Relaxed structures: amorphous Al50Si28Y12B10 oxynitride with 30% N

A learned potential made each cell by melting and quenching, and DFT then relaxed it at 0 K.

A cell of the glass, with its volume free (Al21B4N18O42Si12Y5), relaxed in r2SCAN+rVV10:
102
Lattice="10.7128 0 0 0 10.7128 0 0 0 10.7128" pbc="T T T"
Al 9.994 7.133 0.142
Al 2.715 4.261 0.156
Al 7.439 6.408 0.324
O 10.002 2.978 0.373
O 5.673 6.196 0.358
N 5.474 1.302 0.836
B 4.588 0.146 0.858
Si 10.491 1.466 0.915
Al 5.794 4.462 0.879
N 9.009 5.888 1.314
Al 8.99 4.065 1.405
O 1.277 1.641 1.505
O 1.342 9.714 1.466
Al 2.667 6.535 1.586
N 9.574 8.492 1.726
N 0.922 6.923 1.831
Y 7.686 9.813 1.842
O 2.633 4.663 1.92
O 7.246 7.54 1.871
O 9.351 0.924 2.007
N 3.925 10.392 2.063
Si 0.472 8.515 2.229
Al 6.31 2.16 2.304
O 8 2.881 2.308
Al 2.255 0.473 2.388
Si 8.736 7.153 2.414
O 3.695 7.593 2.47
N 5.541 3.886 2.636
O 10.317 4.078 2.807
Al 3.718 3.754 2.937
B 8.567 1.704 3.002
Al 0.242 5.727 3.048
Si 4.205 9.023 3.016
O 7.262 0.946 3.303
O 3.234 2.147 3.342
O 5.811 8.959 3.311
O 9.349 6.605 3.817
O 0.563 8.771 3.83
N 1.676 0.411 4.149
O 9.275 1.894 4.233
Al 5.604 4.922 4.306
Al 10.341 3.323 4.439
O 6.408 6.474 4.356
O 7.996 8.912 4.442
O 3.795 4.68 4.453
Si 6.588 8.095 4.492
O 3.688 9.281 4.56
Si 2.39 1.805 4.734
N 0.905 5.759 4.736
Si 0.911 9.895 4.919
N 1.291 2.994 5.252
Al 2.174 4.669 5.278
O 9.216 4.431 5.404
Al 9.988 6.059 5.414
Y 8.39 0.166 5.591
O 6.239 3.857 5.624
O 10.383 10.246 5.895
O 3.414 1.737 6.042
O 3.565 7.141 6.019
O 5.926 8.401 5.952
Si 3.355 8.761 6.046
O 1.761 9.126 6.145
Al 7.832 3.941 6.311
O 6.387 0.149 6.691
O 8.272 2.255 6.833
Y 5.434 2.071 6.854
O 2.742 4.688 6.98
O 9.66 6.741 6.992
Si 5.774 9.414 7.188
Si 3.243 6.227 7.327
N 4.074 9.598 7.432
Y 0.038 8.651 7.605
Y 1.843 2.538 7.666
B 9.102 2.945 7.777
O 1.962 7.011 7.934
O 8.788 9.485 7.962
N 10.408 2.799 8.132
N 8.24 4.285 8.158
O 4.593 6.109 8.189
Al 9.153 5.951 8.53
O 6.36 8.798 8.528
O 4.134 1.42 8.679
O 6.38 2.826 8.834
Si 3.609 10.512 8.86
O 1.992 10.546 8.999
Si 7.871 8.887 9.182
B 7.318 3.809 9.274
Al 1.39 6.706 9.554
N 8.335 7.254 9.64
Al 0.041 3.774 9.653
N 10.598 5.595 9.653
O 1.756 3.355 9.758
N 0.441 8.26 9.842
Al 4.48 5.787 9.859
Al 5.123 2.273 10.002
O 4.252 10.188 10.325
O 10.48 0.457 10.4
Al 0.942 9.904 10.372
N 4.449 3.909 10.462
N 2.818 6.121 10.506
O 7.69 9.8 10.483
N 7.399 4.266 10.636

A cell of the glass, with its volume free (Al20B4N17O40Si11Y5), relaxed in r2SCAN+rVV10:
97
Lattice="10.4368 0 0 0 10.4368 0 0 0 10.4368" pbc="T T T"
Al 6.072 0.278 0.081
O 5.27 5.44 0.088
O 6.499 1.989 0.213
N 7.599 6.754 0.253
Si 8.221 8.358 0.338
O 3.433 8.615 0.452
N 1.024 9.985 0.58
Al 8.836 5.386 0.952
O 1.477 7.252 1.071
O 9.545 3.658 1.245
Si 6.317 6.047 1.16
Si 2.023 8.793 1.272
Al 2.142 3.448 1.442
O 2.742 5.072 1.572
O 7.196 4.7 1.66
O 5.485 10.409 1.687
O 2.849 1.85 1.778
Al 1.5 0.637 1.995
N 8.527 8.701 2.004
Al 1.204 5.851 2.297
O 9.785 6.257 2.262
Al 4.364 1.077 2.405
O 5.742 6.855 2.456
N 10.35 1.264 2.59
Si 10 2.916 2.682
N 2.38 9.593 2.719
Al 6.837 3.428 2.875
N 1.014 3.879 2.946
Al 9.294 10.231 2.888
O 5.393 2.43 3.069
Si 9.261 7.605 3.099
Y 6.315 9.129 3.199
N 8.543 3.033 3.671
O 1.441 6.824 3.701
O 7.861 0.282 3.793
B 3.305 9.406 3.815
O 10.072 8.849 3.878
N 4.285 0.072 4.025
O 6.977 4.632 4.292
O 8.354 7.027 4.309
Al 2.105 3.927 4.504
B 2.56 6.829 4.461
B 8.25 4.139 4.618
N 3.414 8.059 4.558
Y 5.368 6.08 4.709
Al 4.857 1.647 4.834
Al 8.116 1.594 4.948
O 3.34 2.638 4.877
N 2.985 5.525 5.034
N 5.966 8.357 5.278
O 6.496 2.187 5.454
N 9.067 4.532 5.722
Al 10.119 8.867 5.699
O 1.12 3.166 5.773
Al 8.836 6.322 5.862
O 1.164 9.654 5.923
Si 4.365 8.368 6.009
N 9.208 1.864 6.375
O 10.243 7.199 6.415
N 8.566 9.534 6.407
Al 2.752 2.213 6.546
Si 10.066 3.285 6.49
O 5.234 4.649 6.524
Si 7.161 8.616 6.51
O 4.6 1.618 6.827
O 4.491 6.898 6.796
Al 5.824 3.013 6.95
Al 3.48 5.346 6.872
O 7.551 6.966 6.945
N 3.65 9.509 6.976
Si 2.048 9.934 7.22
O 3.095 3.624 7.507
Al 8.653 0.59 7.558
O 1.963 1.07 7.573
O 6.252 9.246 7.649
Al 5.006 0.053 7.807
O 0.193 3.833 7.998
O 6.996 1.274 8.147
O 6.387 3.717 8.498
N 2.376 5.844 8.463
Y 6.073 6.182 8.453
Y 0.365 6.833 8.513
O 1.25 9.045 8.473
Al 1.872 4.082 8.621
O 9.742 0.406 8.919
Si 7.157 2.494 9.275
O 8.677 2.845 9.372
O 4.881 7.787 9.381
Si 0.188 9.731 9.599
N 4.6 10.337 9.553
O 9.637 8.36 9.845
B 4.356 8.985 9.843
Al 10.081 3.626 9.868
O 9.889 5.408 9.948
O 1.434 3.365 10.212
O 7.366 9.586 10.261
Y 3.345 6.448 10.399

A cell of the glass, with its volume free (Al21B4N18O42Si12Y5), relaxed in r2SCAN+rVV10:
102
Lattice="10.8113 0 0 0 10.8113 0 0 0 10.8113" pbc="T T T"
N 0.19 0.027 0.096
O 10.809 4.876 0.087
Y 5.118 6.491 0.067
N 7.336 2.754 0.252
Al 6.053 9.778 0.259
O 7.784 10.411 0.324
Si 1.307 4.01 0.388
O 5.29 0.572 0.632
Al 9.495 9.99 0.705
O 5.505 4.475 1.021
N 8.11 6.894 1.304
Si 1.85 7.343 1.517
N 0.895 8.681 1.546
O 3.5 7.485 1.62
B 7.108 7.702 1.612
N 5.993 8.429 1.594
Y 0.336 1.483 1.915
Al 6.573 3.22 1.869
O 3.76 2.239 2.005
N 1.422 3.755 2.07
Si 4.715 0.959 2.151
B 0.695 4.941 2.537
O 1.394 6.138 2.489
O 9.93 10.245 2.454
Al 9.186 6.479 2.737
Al 4.472 8.592 2.718
B 0.147 9.067 2.774
N 4.063 10.366 2.79
O 6.059 1.748 2.881
N 10.134 4.922 2.91
O 7.639 3.919 3.022
Al 2.649 2.883 3.21
O 9.512 2.122 3.324
O 9.99 7.951 3.279
Si 9.168 3.707 3.56
N 1.65 1.377 3.658
Al 2.503 10.591 3.758
N 1.012 9.465 3.905
O 3.49 3.961 4.325
O 8.224 6.552 4.283
O 4.568 7.842 4.293
Y 10.432 0.402 4.759
Y 7.021 2.223 4.952
Al 9.342 7.785 4.957
O 6.052 4.275 5.092
N 8.808 3.885 5.249
O 3.139 9.941 5.316
Al 7.544 5.299 5.364
Si 4.452 4.439 5.496
Al 1.296 8.725 5.491
O 8.802 9.347 5.457
Si 4.068 7.483 5.775
O 0.546 4.752 5.875
O 2.393 7.37 5.924
O 10.762 7.495 5.94
O 10.725 2.125 6.039
O 4.423 5.949 6.079
O 5.514 0.344 6.205
Si 10.232 3.666 6.219
N 8.449 0.73 6.45
B 8.241 10.097 6.439
Al 1.046 6.245 6.548
O 0.813 10.085 6.494
Si 4.208 10.235 6.469
O 4.163 3.558 6.847
O 7.465 6.22 6.791
N 4.571 8.585 7.077
O 6.497 2.527 7.196
O 7.342 9.64 7.418
Al 6.826 0.76 7.456
O 3.284 0.11 7.658
Al 9.905 1.587 7.687
O 9.779 3.488 7.781
Si 1.596 10.501 7.861
Si 5.305 3.363 7.976
O 1.322 5.972 8.223
N 0.75 1.034 8.367
Al 7.181 5.94 8.445
Al 6.107 8.732 8.35
Al 3.494 8.623 8.82
N 5.937 4.666 8.894
N 1.757 9.161 8.917
O 6.324 0.653 9.118
O 8.93 1.534 9.189
O 4.717 2.507 9.307
O 3.613 6.86 9.279
O 8.695 5.734 9.38
Si 2.175 6.094 9.536
N 6.804 7.476 9.488
Al 4.432 0.654 9.725
N 4.885 9.485 9.653
Y 9.283 3.744 9.89
Si 1.176 1.032 9.982
Al 7.604 1.161 10.231
O 2.757 0.837 10.253
Al 5.831 3.554 10.344
Al 8.521 7.24 10.271
O 2.554 4.709 10.358
O 9.718 8.527 10.431
Al 0.736 8.961 10.477
O 0.797 2.542 10.63
O 1.529 7.072 10.686

A cell of the glass, with its volume free (Al20B4N17O40Si11Y5), relaxed in r2SCAN+rVV10:
97
Lattice="10.4582 0 0 0 10.4582 0 0 0 10.4582" pbc="T T T"
Al 6.599 4.939 0.156
Al 9.565 3.768 0.346
O 4.137 1.203 0.487
Al 2.05 4.031 0.52
O 1.387 5.657 0.734
Al 4.809 2.724 1.016
N 1.563 10.411 0.976
O 0.666 3.135 1.076
Si 7.773 8.542 1.123
N 8.341 10.167 1.072
Al 4.531 5.865 1.355
O 3.24 7.074 1.4
Si 3.102 0.404 1.54
N 3.631 4.166 1.477
Al 0.039 6.633 1.514
O 9.496 5.114 1.778
O 8.844 7.473 1.759
N 6.306 5.47 1.943
O 6.503 8.45 2.074
Y 0.484 1.393 2.277
N 3.772 9.619 2.451
O 2.695 1.691 2.616
Al 7.995 0.597 2.663
O 8.765 2.159 2.706
N 5.367 2.667 2.746
Al 8.113 5.821 2.709
O 0.936 7.529 2.795
Al 2.603 8.239 2.761
Al 5.43 9.35 3.061
O 6.309 0.471 3.169
Al 3.493 3.209 3.19
Al 6.023 4.277 3.292
B 5.572 1.592 3.667
O 7.63 4.371 3.895
O 8.94 10.242 4.001
O 8.793 6.609 4.215
Al 8.818 3.096 4.251
O 2.252 3.711 4.318
O 1.476 9.748 4.33
O 4.634 4.667 4.4
O 3.219 7.536 4.363
Y 10.179 8.417 4.468
O 10.43 1.803 4.664
O 10.104 4.289 4.694
O 5.314 8.668 4.659
N 5.081 1.68 4.968
B 4.034 8.514 5.023
Si 9.236 0.808 5.336
Y 2.224 5.728 5.325
B 2.259 10.226 5.324
Al 1.293 2.749 5.42
Si 9.519 5.65 5.375
N 8.032 1.929 5.532
O 0.339 6.653 5.712
O 6.069 6.204 5.9
N 3.405 9.483 5.945
N 2.199 1.138 5.979
Si 5.025 4.937 5.974
Al 4.084 0.779 6.152
Al 6.387 2.131 6.245
N 9.905 10.29 6.556
O 1.295 3.892 6.821
N 6.139 3.91 6.829
N 8.711 5.34 6.789
Si 7.086 5.399 6.928
N 3.733 5.016 7.058
O 2.778 7.188 7.245
Al 1.01 0.583 7.335
N 5.213 1.229 7.566
O 9.011 8.123 7.752
B 3.154 6.041 7.893
Al 3.294 8.742 7.998
Si 9.079 9.683 7.954
O 0.397 1.937 8.176
O 6.862 6.276 8.322
O 1.935 9.928 8.284
Y 4.45 3.185 8.431
Si 0.99 3.4 8.357
Al 6.01 10.294 8.378
N 5.192 8.675 8.484
N 7.772 0.099 8.678
Y 9.247 6.273 8.785
O 0.029 4.385 9.214
O 2.846 5.875 9.236
Si 6.057 7.431 9.219
O 2.369 3.311 9.3
O 10.03 10.085 9.352
O 2.777 8.328 9.741
Al 1.266 9.44 9.945
Si 8.72 0.549 10.07
O 8.209 4.793 10.102
O 7.389 7.915 10.099
O 5.724 3.463 10.161
O 5.328 6.268 10.179
O 8.988 2.078 10.42
Si 2.218 6.929 10.412
O 0.577 7.648 10.368

A cell of the glass, with its volume free (Al21B4N18O42Si12Y5), relaxed in r2SCAN+rVV10:
102
Lattice="10.6015 0 0 0 10.6015 0 0 0 10.6015" pbc="T T T"
N 4.362 2.55 0.15
Si 8.647 8.017 0.233
O 2.877 4.518 0.325
Al 2 10.4 0.349
N 8.141 9.618 0.436
Al 7.546 5.185 0.547
O 9.513 4.831 0.619
Si 0.054 6.004 0.728
N 9.266 1.537 0.832
Al 6.157 2.87 0.8
Al 3.827 7.927 0.775
O 10.05 7.609 0.994
N 5.469 8.731 1.037
O 7.603 7.013 1.071
O 2.209 8.755 1.09
O 5.83 4.701 1.154
N 1.796 1.082 1.597
Al 3.204 2.157 1.771
Al 2.585 5.229 1.869
Al 0.891 8.171 2.139
N 0.947 6.079 2.167
O 3.532 6.731 2.181
Al 6.454 7.862 2.276
Si 8.539 1.547 2.4
N 6.968 2.251 2.387
O 2.622 3.63 2.712
O 7.798 4.934 2.696
O 0.051 9.596 2.819
Al 0.613 0.653 2.863
N 4.423 1.215 2.917
Al 6.002 4.988 2.858
O 8.089 0.094 2.962
O 9.946 1.949 3.223
B 4.306 10.487 3.234
O 5.759 6.626 3.357
Si 5.769 2.067 3.557
O 7.307 8.592 3.641
O 5.144 3.657 3.669
Al 3.373 7.752 3.698
N 4.303 9.263 3.653
O 1.591 7.87 3.854
B 8.037 9.728 3.892
Si 8.537 4.715 4.115
O 10.164 4.811 4.124
Al 0.695 6.251 4.139
Y 1.105 3.201 4.214
O 1.181 0.815 4.623
O 8.113 3.321 4.735
O 2.011 5.322 4.975
O 7.974 5.982 5.019
O 8.649 9.846 5.098
Y 0.183 9.366 5.197
N 5.738 1.856 5.325
Al 4.384 3.255 5.326
O 3.749 7.214 5.339
O 10.203 7.196 5.261
Y 5.994 7.611 5.381
O 2.766 2.647 5.646
Al 7.279 2.722 6.13
N 4.632 4.834 6.084
Si 3.207 5.81 6.052
Al 1.994 1.155 6.245
Si 8.965 6.633 6.184
Al 4.972 0.557 6.44
O 3.283 0.01 6.506
O 5.805 9.601 6.47
O 8.456 1.558 6.79
O 7.815 7.64 6.834
B 5.781 5.054 6.994
N 6.864 4.153 7.158
O 10.017 9.202 7.206
O 9.429 5.591 7.264
Y 7.962 9.882 7.285
N 0.628 1.046 7.482
N 2.75 6.053 7.63
N 5.608 6.426 7.706
Si 9.708 1.762 7.892
O 5.091 1.22 8.108
Al 8.345 4.54 8.207
Y 3.968 9.095 8.184
O 1.749 8.695 8.335
Al 0.514 9.943 8.331
Si 4.186 6.015 8.632
Al 7.138 7.176 8.574
N 9.558 3.203 8.705
O 9.007 0.521 8.916
Al 1.894 7.027 8.923
O 6.345 8.908 9.051
O 4.469 4.481 9.193
O 8.71 7.823 9.262
O 7.573 5.643 9.414
Si 4.606 1.114 9.682
N 3.652 7.227 9.709
N 3.411 10.554 9.805
O 0.786 6.199 9.94
O 0.272 10.153 10.179
B 3.877 3.902 10.27
O 6.044 0.628 10.435
Si 9.315 0.163 10.502
Al 9.262 3.127 10.478
O 7.545 3.427 10.561
Si 6.42 9.624 10.587

A cell of the glass, with its volume free (Al20B4N17O40Si11Y5), relaxed in r2SCAN+rVV10:
97
Lattice="10.3153 0 0 0 10.3153 0 0 0 10.3153" pbc="T T T"
O 2.064 2.829 0.002
Si 5.717 0.688 0.078
O 6.291 4.696 0.121
O 4.339 6.778 0.208
Si 0.798 3.789 0.457
Si 7.135 6.093 0.535
O 0.206 7.901 0.484
O 8.633 5.488 0.666
Si 3.419 2.528 0.91
N 5.345 9.502 0.942
O 6.869 1.415 1.088
O 3.728 4.263 1.319
N 0.188 0.19 1.397
N 9.743 3.148 1.353
O 8.262 9.077 1.418
Si 9.838 8.881 1.533
N 1.151 5.049 1.622
O 6.52 6.686 1.881
Al 9.586 4.943 2.05
Al 7.544 0.116 2.188
Al 9.992 1.724 2.414
N 2.962 1.872 2.357
B 5.145 9.454 2.425
Si 2.608 5.067 2.499
O 10.204 8.233 3.022
Y 2.002 10.287 2.987
O 8.483 1.252 3.201
Y 6.999 2.933 3.208
O 3.161 6.415 3.187
N 3.968 9.232 3.21
B 2.091 2.601 3.289
N 6.244 9.874 3.311
N 8.314 5.076 3.398
Al 6.57 6.012 3.432
N 0.873 2.034 3.705
O 5.575 4.573 3.731
N 2.593 3.911 3.82
O 5.266 2.059 4.221
Al 3.794 7.692 4.231
Al 4.654 0.393 4.513
Al 4.334 3.548 4.469
Si 9.833 8.698 4.548
N 5.854 7.312 4.588
Si 6.561 8.898 4.723
O 0.501 9.965 4.704
O 8.232 8.879 4.78
Si 8.761 4.772 5.006
O 3.024 0.752 5.111
O 7.881 3.344 5.313
O 10.303 4.4 5.28
Al 1.807 4.154 5.649
Y 10.021 1.97 5.722
O 10.24 7.649 5.744
N 2.756 8.346 5.764
O 8.114 5.967 5.915
N 5.617 9.775 5.962
Al 1.936 10.049 6.043
O 3.702 3.759 6.097
Al 6.238 6.525 6.292
O 2.245 5.654 6.533
O 1.469 2.779 6.715
O 5.83 4.877 6.682
Al 1.505 7.228 6.654
Al 6.812 3.459 6.842
O 8.23 0.855 6.86
O 0.556 0.298 7.04
O 4.592 6.912 6.97
Al 8.835 7.316 6.972
Al 4.301 8.683 6.997
Al 4.015 5.25 7.1
O 7.104 7.805 7.102
Al 6.513 0.653 7.172
O 5.654 2.158 7.192
O 3.147 10.133 7.736
Y 3.359 2.39 7.917
O 8.104 3.593 7.924
N 10.1 6.311 7.94
Al 9.4 0.14 7.99
O 1.496 8.196 8.288
N 8.967 8.754 8.37
B 10.232 5.123 8.53
O 3.876 4.505 8.708
O 5.09 8.624 8.723
Al 7.08 8.57 8.735
O 6.589 0.2 8.994
Si 2.239 9.507 8.964
Al 10.234 7.716 9.131
N 0.105 4.079 9.28
O 1.277 0.325 9.525
O 9.417 1.074 9.581
O 7.08 7.168 9.707
Y 8.234 3.203 9.903
N 4.473 1.802 10.124
Al 4.557 5.092 10.216
Si 4.513 8.337 10.241
B 0.168 0.578 10.297
O 3.002 8.972 10.259
